Relaxed structures from a DFT study of an adatom of Pt on free-standing monolayer arsenene (buckled honeycomb)

They can include metastable forms and reference structures, such as a clean host or a free molecule. Learned potentials proposed many of the starting structures, and made any amorphous part.

A slab (As72Pt, charge -2), relaxed in HSE06:
73
Lattice="21.3954 0 0 -10.6977 18.5289 0 0 0 17" pbc="T T F"
As 0.051 0.657 6.655
As 2.049 3.331 7.138
As -1.441 2.57 7.258
As -7.03 18.438 7.446
As -0.05 6.214 7.455
As 5.485 3.167 7.626
As 3.698 6.296 7.655
As 7.18 0.005 7.794
As -1.856 9.232 7.816
As 1.787 9.314 7.805
As -3.633 12.334 7.929
As -0.017 12.366 7.937
As -5.446 15.41 7.895
As -1.792 15.434 7.92
As 8.976 3.12 8.039
As 17.791 5.957 8.043
As 15.952 9.248 8.039
As 10.723 0.005 8.093
As 7.202 6.237 8.068
As 5.397 9.314 8.099
As 14.147 12.343 8.109
As 12.463 3.075 8.241
As 14.27 6.121 8.24
As 3.587 12.391 8.193
As 1.799 15.442 8.168
As 1.767 1.198 8.347
As 16.1 3.062 8.32
As 10.724 6.186 8.274
As 12.431 9.252 8.298
As 7.029 18.44 8.338
As 3.552 18.519 8.336
As 8.917 9.307 8.37
As 12.214 15.594 8.391
As 0.138 3.993 8.534
As 7.108 12.342 8.462
As 10.596 12.398 8.498
As 5.386 15.438 8.5
Pt 10.431 17.922 8.712
As 3.588 4.161 8.833
As 8.954 15.421 8.822
As 5.27 1.076 8.922
As 1.741 7.112 8.923
As -1.691 7.106 9.08
As 19.617 1.202 9.249
As -0.052 10.23 9.177
As -3.633 16.491 9.185
As -7.12 16.685 9.208
As 8.838 1.012 9.32
As 7.073 4.081 9.262
As 5.282 7.184 9.304
As -3.572 10.261 9.27
As -5.381 13.396 9.325
As -1.838 13.369 9.268
As 16.158 7.177 9.432
As 3.48 10.221 9.366
As 1.683 13.333 9.445
As -0.092 16.443 9.399
As 14.29 10.316 9.509
As 12.395 1.015 9.592
As 10.655 4.08 9.559
As 14.279 4.072 9.615
As 8.891 7.171 9.605
As 12.526 7.179 9.639
As 12.529 13.455 9.632
As 16.012 1.035 9.706
As 17.738 4.188 9.715
As 7.034 10.226 9.683
As 3.468 16.45 9.685
As 10.718 10.277 9.759
As 5.253 13.318 9.763
As 7.068 16.547 9.939
As 8.81 13.234 9.989
As 10.728 16.145 10.345

A slab (As72Pt, charge -2), relaxed in HSE06:
73
Lattice="21.3954 0 0 -10.6977 18.5289 0 0 0 17" pbc="T T F"
As -1.781 3.662 6.421
As 17.962 0.073 6.986
As 21.263 0.072 6.985
As 1.842 3.048 7.081
As 15.991 3.049 7.082
As -3.691 6.462 7.071
As 0.128 6.462 7.071
As 5.357 3.07 7.548
As 12.475 3.07 7.548
As 3.625 6.236 7.535
As 14.208 6.236 7.536
As -1.781 9.47 7.522
As -7.201 18.395 7.644
As 3.637 18.395 7.644
As 8.916 3.063 7.709
As 1.903 9.44 7.771
As 15.93 9.44 7.772
As -3.598 18.483 7.757
As 0.034 18.483 7.757
As 19.613 1.605 7.856
As 7.163 6.202 7.92
As 10.67 6.202 7.92
As -3.623 12.454 7.939
As 0.06 12.454 7.938
As -1.782 15.459 7.926
As -5.467 15.42 8.036
As 1.904 15.42 8.035
As -0.092 4.244 8.101
As 17.926 4.245 8.101
As 5.408 9.265 8.205
As 12.426 9.265 8.206
As 3.726 12.402 8.3
As 14.107 12.401 8.301
As 1.514 1.067 8.546
As 16.317 1.068 8.547
As -1.781 7.201 8.476
As 8.917 9.273 8.518
As 5.621 15.408 8.459
As 12.211 15.407 8.46
Pt 8.915 17.501 8.506
As 3.409 4.073 8.697
As 14.424 4.073 8.698
As 1.728 7.209 8.788
As 16.105 7.209 8.789
As 7.228 12.23 8.897
As 10.606 12.23 8.898
As 5.231 1.054 8.966
As 12.601 1.054 8.967
As 8.916 1.015 9.075
As 7.075 4.02 9.058
As 10.757 4.02 9.059
As -3.535 10.271 9.074
As -0.028 10.271 9.074
As 8.916 14.868 9.149
As 5.232 7.035 9.222
As 12.601 7.034 9.222
As -3.597 16.519 9.245
As 0.034 16.519 9.244
As -1.781 13.409 9.289
As -7.2 16.608 9.361
As 3.636 16.607 9.36
As 8.916 7.004 9.471
As 3.511 10.237 9.458
As 14.323 10.236 9.459
As -5.34 13.402 9.451
As 1.778 13.402 9.45
As 7.007 10.01 9.923
As 10.826 10.01 9.924
As 5.293 13.423 9.918
As 12.54 13.423 9.919
As 7.264 16.398 10.023
As 10.567 16.398 10.024
As 8.917 12.809 10.579

A slab (As72Pt, charge +2), relaxed in r2SCAN+rVV10:
73
Lattice="21.371 0 0 -10.6855 18.5078 0 0 0 17" pbc="T T F"
As 10.685 18.282 6.954
As -1.831 3.268 7.272
As 1.83 3.268 7.273
As 0 6.345 7.645
As -3.569 6.221 7.731
As 3.569 6.221 7.732
As -8.812 15.349 7.722
As 8.811 15.35 7.724
As 5.389 3.038 7.763
As 15.982 3.037 7.764
As 7.124 6.173 7.813
As 10.686 6.158 7.83
As 14.247 6.172 7.812
As 10.685 12.32 7.824
As 8.912 3.059 7.878
As 12.459 3.058 7.878
As -5.329 9.275 7.924
As -1.788 9.32 7.938
As 1.789 9.32 7.939
As 5.329 9.275 7.927
As 8.893 9.258 7.863
As 12.478 9.257 7.862
As -7.093 12.319 7.947
As -6.952 18.401 7.871
As 6.951 18.4 7.871
As 7.093 12.319 7.95
As -5.279 15.396 8.019
As 5.279 15.396 8.022
As -3.553 18.452 8.004
As 0.001 18.467 8.012
As 3.554 18.452 8.006
As -3.545 12.354 8.066
As 0.001 12.368 8.099
As 3.546 12.354 8.07
As -1.771 15.415 8.127
As 1.772 15.415 8.129
As 1.573 1.079 8.345
As 19.797 1.079 8.345
As 0 4.079 8.741
As 10.686 16.586 8.788
As 3.474 4.068 8.955
As 17.897 4.068 8.955
As 7.098 4.121 9.194
As 10.686 4.128 9.242
As 14.274 4.121 9.194
As -1.775 7.168 9.154
As 1.774 7.167 9.155
As 5.332 7.156 9.206
As 8.905 7.185 9.212
As 12.467 7.185 9.211
As 16.039 7.156 9.204
As 10.686 10.286 9.231
As 8.94 13.384 9.221
As 12.432 13.384 9.22
As 5.322 1.091 9.299
As 8.904 1.068 9.341
As 12.468 1.068 9.343
As 16.049 1.091 9.301
As 7.144 10.252 9.306
As 14.228 10.251 9.303
As -7.187 16.411 9.269
As 7.188 16.412 9.271
As -3.575 10.257 9.375
As 0 10.253 9.382
As 3.574 10.256 9.378
As -5.373 13.351 9.405
As 5.373 13.352 9.409
As -1.788 13.36 9.501
As 1.787 13.36 9.503
As -3.579 16.465 9.469
As 0 16.486 9.493
As 3.579 16.465 9.472
Pt -0.001 1.51 10.046

A slab (As72Pt, charge +2, net moment 2 μB), relaxed in rev-vdW-DF2:
73
Lattice="21.5585 0 0 -10.7793 18.6702 0 0 0 17" pbc="T T F"
As 1.926 3.187 7.04
As 19.635 3.187 7.041
As 10.78 18.525 7.043
As 5.461 3.084 7.596
As 16.1 3.084 7.597
As -3.6 6.303 7.602
As 3.603 6.303 7.602
As 0.001 6.463 7.61
As -8.92 15.515 7.603
As 8.923 15.515 7.603
As -6.981 18.554 7.604
As 6.983 18.554 7.605
As 7.2 6.235 7.717
As 14.361 6.235 7.718
As 10.781 12.435 7.724
As 9.005 3.103 7.798
As 12.557 3.103 7.798
As 10.781 6.221 7.775
As 8.978 9.342 7.781
As 12.583 9.342 7.781
As -5.389 9.362 7.809
As -1.787 9.399 7.83
As 1.79 9.399 7.83
As 5.391 9.362 7.809
As -7.165 12.437 7.809
As 7.167 12.437 7.809
As -5.331 15.536 7.825
As 5.334 15.536 7.825
As -3.543 18.634 7.819
As 3.546 18.634 7.82
As -3.572 12.46 7.898
As 3.574 12.461 7.898
As -1.778 15.55 7.947
As 1.781 15.55 7.947
As 0.002 18.648 7.887
As 0.001 12.468 7.952
As 1.661 1.119 8.422
As 19.9 1.119 8.422
As 0.001 3.992 8.42
As 3.492 4.091 8.786
As 18.069 4.091 8.787
As 10.781 16.718 8.79
As 5.374 1.076 9.102
As 16.188 1.076 9.103
As 7.145 4.155 9.113
As 14.416 4.155 9.114
As -1.817 7.229 9.11
As 1.82 7.229 9.11
As 5.374 7.223 9.119
As 16.187 7.223 9.119
As 9.009 13.523 9.122
As 12.552 13.523 9.122
As -7.224 16.598 9.107
As 7.227 16.598 9.107
As 10.781 4.169 9.21
As 8.973 7.256 9.168
As 12.588 7.256 9.168
As 7.203 10.366 9.221
As 10.781 10.388 9.172
As 14.358 10.366 9.221
As 8.978 1.062 9.252
As 12.583 1.062 9.252
As 0.001 10.35 9.304
As -3.607 10.359 9.264
As 3.61 10.359 9.264
As -5.41 13.482 9.263
As 5.413 13.482 9.263
As -3.613 16.612 9.296
As 3.616 16.612 9.296
As -1.808 13.481 9.363
As 1.811 13.48 9.363
As 0.001 16.615 9.357
Pt 0.002 2.079 9.96

A slab (As72Pt, charge +1, net moment 1 μB), relaxed in r2SCAN+rVV10:
73
Lattice="21.371 0 0 -10.6855 18.5078 0 0 0 17" pbc="T T F"
As 10.685 18.334 6.997
As -1.848 3.22 7.192
As 1.848 3.22 7.192
As 0 6.332 7.567
As -8.835 15.354 7.616
As 8.835 15.354 7.616
As 5.4 3.052 7.671
As 15.971 3.052 7.671
As -3.58 6.225 7.66
As 3.58 6.225 7.66
As -6.965 18.41 7.665
As 6.965 18.41 7.665
As 7.133 6.172 7.781
As 10.686 6.154 7.828
As 14.238 6.172 7.781
As 8.896 9.247 7.825
As 12.475 9.247 7.825
As 10.685 12.307 7.751
As 8.92 3.057 7.865
As 12.451 3.057 7.865
As -5.331 9.273 7.865
As -1.787 9.31 7.867
As 1.787 9.31 7.867
As 5.331 9.273 7.865
As -7.092 12.322 7.859
As 7.092 12.322 7.859
As -5.286 15.394 7.904
As 5.286 15.394 7.904
As -3.527 18.467 7.916
As 3.527 18.467 7.916
As -3.543 12.348 7.988
As 3.543 12.348 7.988
As 0 12.359 8.031
As 0 18.475 7.991
As -1.766 15.411 8.054
As 1.766 15.411 8.054
As 1.617 1.081 8.378
As 19.754 1.081 8.379
As 0 4.016 8.636
As 10.686 16.558 8.739
As 3.479 4.061 8.86
As 17.892 4.061 8.86
As 5.305 1.062 9.143
As 16.066 1.062 9.144
As 7.083 4.111 9.146
As 14.288 4.111 9.146
As -1.771 7.153 9.07
As 1.771 7.153 9.07
As 5.323 7.157 9.147
As 16.048 7.157 9.148
As 8.935 13.391 9.118
As 12.436 13.391 9.118
As -7.183 16.438 9.112
As 7.183 16.438 9.112
As 10.686 4.121 9.234
As 8.898 7.185 9.19
As 12.473 7.185 9.19
As 7.137 10.265 9.234
As 10.685 10.286 9.178
As 14.234 10.265 9.234
As 8.891 1.05 9.308
As 12.48 1.05 9.308
As 0 10.239 9.306
As -3.57 10.253 9.298
As 3.57 10.253 9.298
As -5.374 13.36 9.306
As 5.374 13.36 9.305
As -1.792 13.351 9.421
As 1.792 13.351 9.421
As -3.592 16.46 9.357
As 0 16.464 9.43
As 3.592 16.46 9.357
Pt 0 1.781 10.003

A slab (As72Pt, charge +1, net moment 1 μB), relaxed in rev-vdW-DF2:
73
Lattice="21.5585 0 0 -10.7793 18.6702 0 0 0 17" pbc="T T F"
As 8.974 3.112 7.164
As 12.581 3.104 7.183
As 7.16 6.234 7.238
As 10.767 6.229 7.156
As 14.381 6.223 7.182
As -5.373 9.34 7.184
As 12.571 9.34 7.162
As 8.96 9.35 7.236
As -7.167 12.43 7.157
As -3.555 12.429 7.199
As -8.926 15.528 7.221
As -5.354 15.538 7.17
As -1.762 15.535 7.201
As -7.134 18.632 7.227
As -3.569 18.661 7.161
As 0.007 18.653 7.188
As 5.36 3.12 7.255
As 16.195 3.098 7.343
As -3.579 6.255 7.299
As -1.755 9.311 7.323
As 5.377 9.342 7.336
As 0.037 12.426 7.315
As 10.757 12.465 7.25
As 1.839 15.535 7.323
As 3.577 18.644 7.301
As 3.57 6.231 7.38
As 1.801 9.314 7.395
As 3.613 12.452 7.393
As 7.169 12.462 7.376
As 1.752 3.138 7.486
As 0 6.164 7.509
As 5.441 15.586 7.503
As 8.94 15.583 7.478
As -10.74 18.647 7.481
As 18.017 0.025 7.695
As 19.76 3.061 7.698
As 5.437 1.013 8.606
As 8.983 1.044 8.568
As 12.525 1.058 8.619
As 7.201 4.142 8.608
As 10.768 4.159 8.557
As 14.323 4.178 8.621
As 8.992 7.255 8.601
As 12.561 7.265 8.556
As 16.125 7.298 8.616
As -3.613 10.38 8.627
As 10.792 10.363 8.605
As 14.367 10.37 8.565
As -5.38 13.467 8.568
As -1.807 13.491 8.638
As 12.62 13.454 8.601
As -7.136 16.563 8.611
As -3.573 16.595 8.571
As -0.015 16.609 8.63
As 5.414 7.259 8.718
As 7.2 10.353 8.716
As 1.943 1.019 8.78
As 16.015 1.07 8.803
As 3.641 4.156 8.771
As 17.857 4.274 8.804
As -1.848 7.287 8.785
As 1.812 7.269 8.838
As -0.011 10.384 8.756
As 3.604 10.367 8.777
As 9.003 13.44 8.765
As 1.783 13.488 8.756
As 5.391 13.466 8.833
As 10.871 16.485 8.772
As 3.548 16.627 8.784
As 0.024 4.152 9.01
As 7.198 16.57 9.003
As 19.234 1.345 9.436
Pt 21.237 0.216 9.844

A slab (As72Pt), relaxed in rev-vdW-DF2:
73
Lattice="21.5585 0 0 -10.7793 18.6702 0 0 0 17" pbc="T T F"
As 7.165 0.015 6.949
As 10.776 0 7.004
As 8.963 3.132 6.987
As 10.761 6.24 7.016
As 12.557 9.349 7.011
As -3.56 12.415 7.003
As 14.374 12.423 6.978
As -1.756 15.538 6.98
As -5.388 15.56 6.973
As 12.602 3.114 7.102
As 7.142 6.249 7.112
As 14.386 6.21 7.12
As -5.367 9.298 7.052
As 8.945 9.367 7.103
As 10.734 12.501 7.136
As 3.543 0.025 7.172
As 5.325 3.144 7.151
As -1.757 9.271 7.23
As 5.367 9.35 7.236
As 0.039 12.418 7.158
As -8.946 15.551 7.161
As 1.869 15.55 7.204
As -3.57 6.183 7.348
As 3.552 6.224 7.333
As 1.795 9.306 7.305
As 3.615 12.468 7.296
As 7.153 12.485 7.297
As 3.581 18.663 7.298
As 16.209 3.087 7.482
As -0.012 6.128 7.547
As 5.461 15.626 7.526
As 8.911 15.636 7.48
As 1.727 3.121 7.586
As 21.521 0.057 7.819
As 17.957 0.12 7.929
As 19.773 3.017 7.963
As -3.57 16.6 8.332
As 8.952 1.036 8.352
As 10.746 4.162 8.405
As 12.543 7.287 8.421
As 14.375 10.37 8.389
As -5.378 13.473 8.352
As -1.818 13.501 8.428
As -0.034 16.615 8.431
As 5.44 1.01 8.45
As 12.459 1.049 8.506
As 7.21 4.142 8.455
As 8.992 7.263 8.453
As -3.619 10.39 8.468
As 10.79 10.376 8.454
As 12.645 13.428 8.463
As -7.101 16.57 8.484
As 14.28 4.204 8.608
As 5.424 7.268 8.615
As 16.117 7.311 8.55
As -0.019 10.398 8.628
As 7.203 10.355 8.6
As 1.761 13.492 8.617
As 3.678 4.163 8.739
As 3.598 10.377 8.669
As 8.996 13.445 8.682
As 3.52 16.622 8.745
As -1.845 7.305 8.774
As 1.822 7.292 8.789
As 5.38 13.459 8.769
As 10.893 16.398 8.768
As 1.999 1.001 8.885
As 15.899 1.062 8.931
As 17.861 4.279 8.958
As 0.075 4.196 9.145
As 7.222 16.576 9.083
As 19.114 1.374 9.779
Pt 9.972 18.406 10.051

A slab (As72Pt, charge -1, net moment 1 μB), relaxed in rev-vdW-DF2:
73
Lattice="21.5585 0 0 -10.7793 18.6702 0 0 0 17" pbc="T T F"
As 8.992 3.103 7.075
As 7.184 6.235 7.072
As 10.788 6.228 7.069
As 14.393 6.188 7.145
As -1.789 9.294 7.124
As 1.792 9.323 7.129
As 16.155 9.328 7.092
As 5.394 9.352 7.122
As 12.556 9.372 7.146
As -3.626 12.476 7.129
As 0.013 12.456 7.128
As -1.811 15.562 7.137
As 0.016 18.666 7.129
As 7.16 -0.001 7.184
As 5.364 3.097 7.214
As 12.623 3.088 7.185
As 3.58 6.202 7.176
As 8.987 9.388 7.182
As 17.98 6.158 7.259
As 3.638 12.508 7.273
As 14.324 12.493 7.264
As 1.87 15.569 7.277
As -0.023 6.105 7.374
As 7.186 12.492 7.443
As -5.505 15.599 7.384
As 3.63 18.649 7.446
As 16.237 3.027 7.536
As 10.741 12.55 7.539
As 1.773 3.106 7.554
As -7.205 18.65 7.559
As 5.529 15.64 7.74
As 0.125 0.083 7.812
As 19.803 2.901 7.987
As 12.414 15.697 7.999
As 18.018 0.047 8.199
As 9.052 15.582 8.204
As 8.996 1.046 8.496
As 7.223 4.171 8.48
As 10.771 4.16 8.472
As 8.988 7.249 8.469
As 5.403 7.269 8.49
As 12.571 7.258 8.48
As 16.156 7.286 8.529
As 3.589 10.347 8.534
As 14.388 10.347 8.531
As -3.601 10.368 8.472
As -0.008 10.372 8.503
As -1.8 13.477 8.508
As -0.024 16.605 8.541
As 12.491 1.043 8.616
As 14.327 4.191 8.649
As -1.826 7.296 8.626
As 1.821 7.288 8.584
As 7.148 10.298 8.61
As 10.792 10.312 8.649
As -5.374 13.441 8.634
As 1.755 13.46 8.608
As -3.558 16.604 8.593
As 5.503 1.083 8.688
As 3.69 4.228 8.684
As 17.916 4.279 8.912
As 5.346 13.41 8.862
As 12.664 13.374 8.919
As 3.508 16.595 8.864
As 0.094 4.226 9.031
As -7.073 16.64 9.041
As 1.961 1.135 9.062
As 15.946 1.072 9.08
As 8.899 13.273 9.08
As 7.124 16.561 9.473
As 19.246 1.397 9.92
As 10.831 15.963 9.931
Pt 10.088 18.27 9.931

A slab (As72Pt, charge -2), relaxed in rev-vdW-DF2:
73
Lattice="21.5585 0 0 -10.7793 18.6702 0 0 0 17" pbc="T T F"
As -1.79 3.678 6.4
As 18.092 0.045 6.954
As 21.446 0.046 6.953
As 1.861 3.057 7.054
As 16.118 3.057 7.057
As -3.712 6.501 7.058
As 0.132 6.501 7.056
As 5.407 3.093 7.524
As 12.573 3.093 7.525
As 3.658 6.281 7.514
As 14.321 6.281 7.517
As -1.79 9.536 7.512
As -7.245 18.528 7.624
As 3.665 18.529 7.624
As 8.99 3.087 7.691
As -3.618 18.621 7.74
As 0.038 18.621 7.74
As 1.925 9.51 7.762
As 16.054 9.51 7.765
As 19.768 1.583 7.866
As 7.224 6.254 7.904
As 10.755 6.254 7.905
As -3.646 12.544 7.931
As 0.066 12.545 7.93
As -1.79 15.573 7.913
As -5.502 15.532 8.026
As 1.922 15.533 8.025
As -0.087 4.26 8.109
As 18.066 4.26 8.11
As 5.452 9.339 8.193
As 12.528 9.339 8.196
As 3.761 12.499 8.296
As 14.218 12.498 8.299
As 5.672 15.535 8.449
As -1.79 7.245 8.493
As 8.99 9.35 8.505
As 12.307 15.535 8.45
Pt 8.99 17.632 8.501
As 1.528 1.061 8.55
As 16.451 1.06 8.551
As 3.439 4.097 8.7
As 14.54 4.097 8.703
As 1.748 7.256 8.802
As 16.231 7.256 8.805
As 7.287 12.336 8.889
As 10.692 12.336 8.891
As 5.278 1.063 8.974
As 12.701 1.063 8.975
As 8.989 1.023 9.086
As 7.133 4.051 9.068
As 10.845 4.051 9.069
As -3.555 10.342 9.094
As -0.024 10.342 9.093
As 8.989 15.012 9.135
As 5.274 7.086 9.233
As 12.704 7.085 9.236
As -1.79 13.508 9.308
As -3.618 16.645 9.26
As 0.038 16.645 9.26
As -7.245 16.738 9.376
As 3.665 16.737 9.376
As 8.989 7.06 9.486
As 3.542 10.315 9.481
As 14.437 10.314 9.484
As -5.373 13.502 9.475
As 1.793 13.502 9.474
As 7.067 10.094 9.941
As 10.911 10.094 9.942
As 5.338 13.538 9.943
As 12.641 13.538 9.945
As 7.313 16.549 10.048
As 10.667 16.547 10.049
As 8.989 12.917 10.6
